Relaxed surfaces of CaCu2Ga2 (I4/mmm)

Miller indices refer to the conventional cell with roughly a = 4.1 Å, c = 10.3 Å. A slab's termination, or an adsorbate's site, needn't be the most stable one. Unless it was free, the lattice is the bulk crystal's, which may come from another functional.

A (112) slab (3 Ca, 6 Cu and 6 Ga atoms), relaxed in r2SCAN:
15
Lattice="5.796 0 0 0 5.9541 0 0 0 21.2726" pbc="T T F"
Cu 0 3.325 7.763
Ga 1.518 1.455 8.114
Ga 4.278 1.455 8.114
Ca 2.898 4.471 8.149
Cu 0 5.559 8.631
Cu 2.898 2.06 10.119
Ga 1.402 0.156 10.636
Ga 4.394 0.156 10.636
Ca 0 3.133 10.636
Cu 2.898 4.206 11.154
Cu 0 0.707 12.642
Ca 2.898 1.795 13.124
Ga 1.518 4.811 13.158
Ga 4.278 4.811 13.158
Cu 0 2.941 13.509

A (112) slab with S added as an adsorbate (3 Ca, 6 Cu, 6 Ga and 1 S atoms), relaxed in r2SCAN with the first 9 atoms held:
16
Lattice="5.796 0 0 0 5.9541 0 0 0 21.2726" pbc="T T F"
Cu 0 3.325 6.513
Ga 1.518 1.455 6.864
Ga 4.278 1.455 6.864
Ca 2.898 4.471 6.899
Cu 0 5.559 7.381
Cu 2.898 2.06 8.869
Ga 1.402 0.156 9.386
Ga 4.394 0.156 9.386
Ca 0 3.133 9.386
Cu 2.843 4.212 9.947
Cu 5.733 0.586 11.317
Ca 3.01 1.675 11.924
Ga 4.337 4.533 11.867
Ga 1.517 4.689 12.042
Cu 0.09 2.783 12.498
S 0.864 0.851 13.361

A (112) slab with S added as an adsorbate (3 Ca, 6 Cu, 6 Ga and 1 S atoms), relaxed in r2SCAN with the first 9 atoms held:
16
Lattice="5.796 0 0 0 5.9541 0 0 0 21.2726" pbc="T T F"
Cu 0 3.325 6.513
Ga 1.518 1.455 6.864
Ga 4.278 1.455 6.864
Ca 2.898 4.471 6.899
Cu 0 5.559 7.381
Cu 2.898 2.06 8.869
Ga 1.402 0.156 9.386
Ga 4.394 0.156 9.386
Ca 0 3.133 9.386
Cu 2.898 4.163 9.788
Cu 0 0.734 11.36
Ga 1.614 4.818 11.762
Ga 4.182 4.818 11.762
Ca 2.898 1.789 12.369
Cu 0 3.278 12.484
S 0 1.402 13.478

A (112) slab with S added as an adsorbate (3 Ca, 6 Cu, 6 Ga and 1 S atoms), relaxed in r2SCAN with the first 9 atoms held:
16
Lattice="5.796 0 0 0 5.9541 0 0 0 21.2726" pbc="T T F"
Cu 0 3.325 6.513
Ga 1.518 1.455 6.864
Ga 4.278 1.455 6.864
Ca 2.898 4.471 6.899
Cu 0 5.559 7.381
Cu 2.898 2.06 8.869
Ga 1.402 0.156 9.386
Ga 4.394 0.156 9.386
Ca 0 3.133 9.386
Cu 2.898 4.208 10.017
Cu 0 0.674 11.295
Ca 2.898 1.765 12.014
Ga 1.397 4.728 11.951
Ga 4.399 4.728 11.951
Cu 0 2.8 12.241
S 2.898 5.436 13.567
